Monoclinic AgAlS2O8 from first principles

AgAlS2O8 was derived from AgInSe2O8 (C2/m; itself a constructed crystal) by replacing Se by S, then replacing In by Al.

Method
VASP relaxed the cell in r2SCAN, with PBE PAW potentials (O, Al, S, Ag), a 520 eV cutoff, Gaussian smearing of 0.02 eV. That geometry also served for the hybrid HSE06 (VASP). A copy was also relaxed with PBEsol (GPAW).

Computing times, on virtual CPUs of a shared Intel Xeon server
Method | k-points | One run
r2SCAN (VASP) | 6×6×4 | not given
PBEsol (GPAW) | 6×6×4 | 3 min on 4 CPUs
r2SCAN0 (VASP) | 3×3×2 | not given
HSE06 (VASP) | 3×3×2 | not given
One run is the wall time to compute the 12-atom cell from scratch, at fixed geometry with those k-points, plus any analysis of its bands, orbitals and charges, which differs between methods.

The formation energy's elemental references include the S8 molecule. Optical values are for the mean permittivity over polarisations, from direct transitions, broadened by 0.1 eV or more, and lack excitons, local fields and phonons. They have a k-mesh of their own (8×8×6), which can leave them a few per cent off. For HSE06 they come from the transitions of r2SCAN, all moved by the difference between the direct gaps, which can jump by a few tenths of an eV where that gap changes its k-point or its bands. The onset of absorption is not the band gap. In tests on known crystals, it was typically 23% too low in PBEsol and 8% too low in r2SCAN, but 9% too high with the hybrid HSE06.

Structure
data_AgAlS2O8
_symmetry_space_group_name_H-M 'C2/m'
_symmetry_Int_Tables_number 12
_cell_length_a 7.908
_cell_length_b 5.039
_cell_length_c 7.225
_cell_angle_alpha 90
_cell_angle_beta 90.92
_cell_angle_gamma 90
loop_
_atom_site_label
_atom_site_fract_x
_atom_site_fract_y
_atom_site_fract_z
O1 0.2267 0 0.5621
O2 0.7115 0 0.1056
O3 0.0357 0.2616 0.3151
S1 0.6443 0 0.2894
Ag1 0 0 0
Al1 0 0 0.5

Properties
Property | Method and value
Band gap (eV) | r2SCAN gives 4.06, HSE06 gives 5.59, PBEsol gives 3.31
Formation energy (eV/atom) | r2SCAN gives −1.763, PBEsol gives −1.611
Volume per atom (Å³) | r2SCAN gives 12.00, PBEsol gives 12.46
Onset of strong absorption (10 per μm), in eV | r2SCAN gives 7.05, HSE06 gives 8.55, PBEsol gives 6.20

In r2SCAN the gap is indirect; the valence edge is mainly Ag d and O p; the conduction edge is mainly Ag s and O s. The machine-learned potential MACE-MPA-0 disagrees on the volume per atom, giving 13.44 Å³.

Stability
At 0 K, the machine-learned potential MACE-MPA-0 finds it unstable against strain.